Relaxed point defects in SrGeO3 (Pm-3m)

Each is one defect in a periodic cell, named by the atoms that it adds and removes. Nearby atoms may have rearranged, and its site needn't be the most stable one. Unless it was free, the lattice is the bulk crystal's, which may come from another functional.

One interstitial H atom (Ge16HO48Sr16, charge +1), loosely relaxed in r2SCAN:
81
Lattice="7.6058 7.6058 0 7.6058 0 -7.6058 0 7.6058 -7.6058" pbc="T T T"
O 7.631 9.441 -13.385
O 11.399 13.203 -13.354
O 7.6 5.809 -13.255
Ge 9.629 9.493 -13.309
Ge 13.307 13.299 -13.309
O 11.451 9.609 -13.229
Sr 7.604 7.61 -11.389
O 9.438 9.451 -11.42
Sr 11.412 11.417 -11.39
O 13.249 13.244 -11.412
Sr 11.381 15.195 -11.391
Sr 7.613 11.479 -11.271
O 7.608 5.681 -9.585
O 5.738 7.607 -9.58
O 11.412 9.47 -9.583
O 3.804 5.74 -9.456
Ge 5.7 5.713 -9.517
Ge 9.514 5.714 -9.519
O 11.408 5.737 -9.463
O 9.473 7.609 -9.453
Ge 5.702 9.505 -9.509
Ge 9.513 9.505 -9.507
Ge 13.309 9.503 -9.508
O 9.549 11.41 -9.549
O 7.608 13.297 -9.521
Ge 9.514 13.318 -9.495
O 7.605 1.934 -9.41
O 5.668 3.804 -9.446
O 1.877 7.609 -9.443
O 7.607 9.549 -9.445
O 5.679 11.415 -9.434
Sr 7.625 3.883 -7.749
O 9.458 5.652 -7.612
O 5.769 5.759 -7.612
O 13.344 5.781 -7.598
Sr 3.826 7.587 -7.62
Sr 7.606 7.604 -7.615
Sr 11.39 7.579 -7.623
O 5.636 9.439 -7.609
O 13.222 9.423 -7.589
O 1.99 9.574 -7.599
O 9.58 9.556 -7.605
Sr 7.615 11.412 -7.594
Sr 11.403 11.411 -7.623
O 9.468 13.257 -7.597
O 5.911 3.748 -5.784
O 3.827 5.585 -5.757
O 1.983 7.611 -5.773
O 9.599 7.598 -5.757
O 7.607 9.414 -5.785
O 5.8 11.403 -5.773
Ge 5.557 1.872 -5.7
H 7.541 2.798 -5.726
Ge 1.902 5.695 -5.704
Ge 5.72 5.696 -5.706
Ge 9.498 5.694 -5.704
O 7.603 5.807 -5.653
Ge 5.729 9.502 -5.704
Ge 9.475 9.503 -5.702
O 5.619 0.009 -5.62
O 3.745 2.019 -5.614
O 9.339 3.778 -5.647
O 5.615 7.605 -5.639
O 9.405 11.412 -5.642
O 5.791 1.984 -3.82
Sr 3.787 3.82 -3.78
O 5.666 5.627 -3.801
O 1.967 5.777 -3.812
O 9.544 5.75 -3.794
Sr 3.82 7.598 -3.793
Sr 7.6 7.611 -3.797
O 9.415 9.444 -3.798
O 5.793 9.571 -3.8
Sr 7.604 11.413 -3.812
O 3.807 1.875 -1.987
O 1.93 3.807 -1.969
O 5.739 7.604 -1.972
Ge 1.906 1.9 -1.904
Ge 5.7 5.712 -1.891
Sr 3.82 3.809 -0.015
Sr 7.604 7.591 -0.022
